Relaxed surfaces of InHgP2 (P-4m2)

Miller indices refer to the conventional cell with roughly a = 4.1 Å, c = 5.8 Å. A slab's termination, or an adsorbate's site, needn't be the most stable one. Unless it was free, the lattice is the bulk crystal's, which may come from another functional.

A (001) slab (6 Hg, 6 In and 12 P atoms), relaxed in r2SCAN+rVV10:
24
Lattice="5.7282 0 0 0 5.7282 0 0 0 32.5988" pbc="T T F"
Hg 2.864 0 8.156
P 4.553 1.689 8.657
P 1.175 4.039 8.657
In 0 0 10.19
In 2.864 2.864 10.19
P 1.476 1.388 11.74
P 4.252 4.34 11.74
Hg 0 2.864 13.169
Hg 2.864 0 13.327
P 4.323 1.459 14.778
P 1.405 4.269 14.778
In 0 0 16.299
In 2.864 2.864 16.299
P 1.459 1.405 17.821
P 4.269 4.323 17.821
Hg 0 2.864 19.272
Hg 2.864 0 19.429
P 4.34 1.476 20.859
P 1.388 4.252 20.859
In 0 0 22.409
In 2.864 2.864 22.409
P 1.689 1.175 23.942
P 4.039 4.553 23.942
Hg 0 2.864 24.443

A (114) slab (8 Hg, 8 In and 16 P atoms), relaxed in r2SCAN+rVV10 with the first 14 atoms held:
32
Lattice="5.7282 0 0 0 12.9727 0 0 0 25.0901" pbc="T T F"
In 0 2.855 10.529
Hg 2.864 9.342 10.529
P 4.296 4.834 11.201
P 1.432 11.32 11.202
In 2.864 0.326 11.873
Hg 0 6.812 11.873
P 1.432 2.305 12.545
P 4.296 8.791 12.545
Hg 2.864 4.283 13.217
In 0 10.769 13.217
P 1.432 6.262 13.889
P 4.296 12.748 13.889
Hg 0 1.754 14.561
In 2.864 8.24 14.561
P 3.008 9.89 6.599
In 0.928 9.136 7.872
P 0.954 3.773 8.248
P 4.173 9.842 8.321
Hg 2.592 2.088 8.577
In 2.483 5.308 9.531
Hg 5.445 11.764 9.541
P 4.251 0.892 9.794
P 1.313 7.516 9.759
P 4.177 3.58 15.331
P 1.387 10.204 15.296
Hg 2.581 12.304 15.549
In 5.347 5.787 15.56
Hg 5.456 9.007 16.513
P 1.308 1.254 16.769
P 3.818 7.323 16.842
In 3.792 1.96 17.218
P 0.144 1.206 18.491

A (115) slab (20 Hg, 20 In and 40 P atoms), relaxed in r2SCAN+rVV10 with the first 30 atoms held:
80
Lattice="11.4564 0 0 2.8641 15.5601 0 0 0 25.5427" pbc="T T F"
Hg 2.864 3.571 10.811
Hg 8.592 3.571 10.811
P 7.16 14.582 11.091
P 12.888 14.582 11.091
In 5.728 10.033 11.371
In 11.456 10.033 11.371
P 1.432 5.484 11.651
P 7.16 5.484 11.651
Hg 5.728 0.935 11.931
Hg 11.456 0.935 11.931
P 4.296 11.946 12.211
P 10.024 11.946 12.211
In 2.864 7.397 12.491
In 8.592 7.397 12.491
P 4.296 2.848 12.771
P 10.024 2.848 12.771
Hg 5.728 13.859 13.051
Hg 11.456 13.859 13.051
P 7.16 9.31 13.331
P 12.888 9.31 13.331
In 5.728 4.761 13.611
In 11.456 4.761 13.611
P 1.432 0.212 13.892
P 7.16 0.212 13.892
Hg 2.864 11.223 14.172
Hg 8.592 11.223 14.172
P 4.296 6.674 14.451
P 10.024 6.674 14.451
In 2.864 2.125 14.732
In 8.592 2.125 14.732
P 13.519 15.123 7.226
P 8.106 5.162 7.473
P 2.235 5.862 7.702
Hg 5.355 12.254 8.001
P 9.716 13.592 7.981
In 10.89 1.941 8.156
In 6.254 3.567 8.285
Hg 11.332 11.851 8.266
P 3.629 13.992 8.325
P 9.709 4.306 8.515
P 3.799 4.714 8.632
Hg 2.362 8.132 8.738
In 11.435 15.147 9.048
Hg 8.563 9.118 9.296
P 12.997 10.477 9.336
P 6.987 10.949 9.294
Hg 11.542 5.801 9.507
In 5.291 15.381 9.682
P 7.143 1.691 9.817
P 1.235 1.964 9.912
Hg 5.383 5.997 10.088
In 8.664 12.768 10.159
In 2.715 12.541 10.35
P 10.206 7.898 10.538
P 4.253 8.178 10.523
Hg 5.413 8.811 14.995
P 7.41 13.286 14.964
Hg 11.322 9.671 15.094
P 12.981 13.125 15.05
Hg 8.42 5.109 15.242
P 1.394 4.021 15.698
In 2.934 15.044 15.862
P 6.489 3.714 15.951
In 8.737 15.258 16.005
Hg 2.53 6.342 16.192
P 4.453 10.684 16.291
P 9.727 10.749 16.582
In 5.582 12.942 16.591
In 11.11 12.919 16.678
P 9.503 0.874 16.771
P 3.625 0.769 16.851
Hg 11.162 2.735 16.931
P 6.134 5.436 17.309
In 9.997 7.892 17.262
In 2.662 9.402 17.317
P 4.872 15.076 17.725
P 10.749 15.251 17.778
P 12.717 7.582 17.934
Hg 4.066 2.811 18.056
P 4.713 5.047 18.718
